Relaxed crystal structures

Zr6Tc5Au (Immm), relaxed in r2SCAN:
{"group": "Immm", "cell": {"a": 4.675, "b": 6.613, "c": 13.918}, "sites": [["Zr", "4g", 0, 0.2379, 0], ["Zr", "8l", 0, 0.256, 0.329], ["Tc", "2b", 0, 0.5, 0.5], ["Tc", "4i", 0, 0, 0.1668], ["Tc", "4j", 0.5, 0, 0.3353], ["Au", "2c", 0.5, 0.5, 0]]}

Zr2Pd3Cd (P4/mmm), relaxed in r2SCAN:
{"group": "P4/mmm", "cell": {"a": 3.313, "c": 9.932}, "sites": [["Cd", "1a", 0, 0, 0], ["Zr", "2g", 0, 0, 0.3266], ["Pd", "2h", 0.5, 0.5, 0.1682], ["Pd", "1d", 0.5, 0.5, 0.5]]}

Zr6Tc5Au (P-3m1), relaxed in r2SCAN:
{"group": "P-3m1", "cell": {"a": 4.681, "c": 11.342}, "sites": [["Au", "1a", 0, 0, 0], ["Zr", "2d", "1/3", "2/3", 0.0921], ["Tc", "2d", "1/3", "2/3", 0.8367], ["Zr", "2c", 0, 0, 0.2588], ["Tc", "2d", "1/3", "2/3", 0.3324], ["Zr", "2d", "1/3", "2/3", 0.5828], ["Tc", "1b", 0, 0, 0.5]]}

Zr4Cu2In5 (I4/mmm), relaxed in r2SCAN:
{"group": "I4/mmm", "cell": {"a": 3.155, "c": 44.844}, "sites": [["In", "2a", 0, 0, 0], ["Zr", "4e", 0, 0, 0.4512], ["In", "4e", 0, 0, 0.0986], ["Cu", "4e", 0, 0, 0.3653], ["Zr", "4e", 0, 0, 0.1736], ["In", "4e", 0, 0, 0.2774]]}
